Relaxed crystal structures

Hf5Ge3B (P63/mcm), relaxed in r2SCAN+rVV10:
{"group": "P6_3/mcm", "cell": {"a": 7.99, "c": 5.561}, "sites": [["Hf", "4d", "1/3", "2/3", 0], ["Hf", "6g", 0.2414, 0, 0.25], ["Ge", "6g", 0.6023, 0, 0.25], ["B", "2b", 0, 0, 0]]}

Hf5Pt3B (P63/mcm), relaxed in r2SCAN+rVV10:
{"group": "P6_3/mcm", "cell": {"a": 8.157, "c": 5.41}, "sites": [["Hf", "4d", "1/3", "2/3", 0], ["Hf", "6g", 0.2415, 0, 0.25], ["Pt", "6g", 0.5913, 0, 0.25], ["B", "2b", 0, 0, 0]]}

Hf5Ir3B (P63/mcm), relaxed in r2SCAN+rVV10:
{"group": "P6_3/mcm", "cell": {"a": 7.968, "c": 5.592}, "sites": [["Hf", "4d", "1/3", "2/3", 0], ["Hf", "6g", 0.2409, 0, 0.25], ["Ir", "6g", 0.5878, 0, 0.25], ["B", "2b", 0, 0, 0]]}

Hf5BAs3 (P63/mcm), relaxed in r2SCAN+rVV10:
{"group": "P6_3/mcm", "cell": {"a": 7.937, "c": 5.514}, "sites": [["Hf", "4d", "1/3", "2/3", 0], ["Hf", "6g", 0.2446, 0, 0.25], ["As", "6g", 0.6018, 0, 0.25], ["B", "2b", 0, 0, 0]]}

Hf2Zr3Pt3B (P63/mcm), relaxed in r2SCAN+rVV10:
{"group": "P6_3/mcm", "cell": {"a": 8.184, "c": 5.502}, "sites": [["Hf", "4d", "1/3", "2/3", 0], ["Zr", "6g", 0.2421, 0, 0.25], ["Pt", "6g", 0.5898, 0, 0.25], ["B", "2b", 0, 0, 0]]}

Hf5Si3B (P63/mcm), relaxed in r2SCAN+rVV10:
{"group": "P6_3/mcm", "cell": {"a": 7.91, "c": 5.504}, "sites": [["Hf", "4d", "1/3", "2/3", 0], ["Hf", "6g", 0.245, 0, 0.25], ["Si", "6g", 0.6019, 0, 0.25], ["B", "2b", 0, 0, 0]]}

Hf5Au3B (P63/mcm), relaxed in r2SCAN+rVV10:
{"group": "P6_3/mcm", "cell": {"a": 8.341, "c": 5.381}, "sites": [["Hf", "4d", "1/3", "2/3", 0], ["Hf", "6g", 0.2344, 0, 0.25], ["Au", "6g", 0.5948, 0, 0.25], ["B", "2b", 0, 0, 0]]}

Hf2Zr3Au3B (P63/mcm), relaxed in r2SCAN+rVV10:
{"group": "P6_3/mcm", "cell": {"a": 8.388, "c": 5.451}, "sites": [["Hf", "4d", "1/3", "2/3", 0], ["Zr", "6g", 0.2355, 0, 0.25], ["Au", "6g", 0.5923, 0, 0.25], ["B", "2b", 0, 0, 0]]}

Hf2Zr3Au3B (P63/mcm), relaxed in PBE:
{"group": "P6_3/mcm", "cell": {"a": 8.446, "c": 5.511}, "sites": [["Hf", "4d", "1/3", "2/3", 0], ["Zr", "6g", 0.2335, 0, 0.25], ["Au", "6g", 0.5925, 0, 0.25], ["B", "2b", 0, 0, 0]]}

Hf5Ag3B (P63/mcm), relaxed in r2SCAN+rVV10:
{"group": "P6_3/mcm", "cell": {"a": 8.409, "c": 5.365}, "sites": [["Hf", "4d", "1/3", "2/3", 0], ["Hf", "6g", 0.2331, 0, 0.25], ["Ag", "6g", 0.5941, 0, 0.25], ["B", "2b", 0, 0, 0]]}
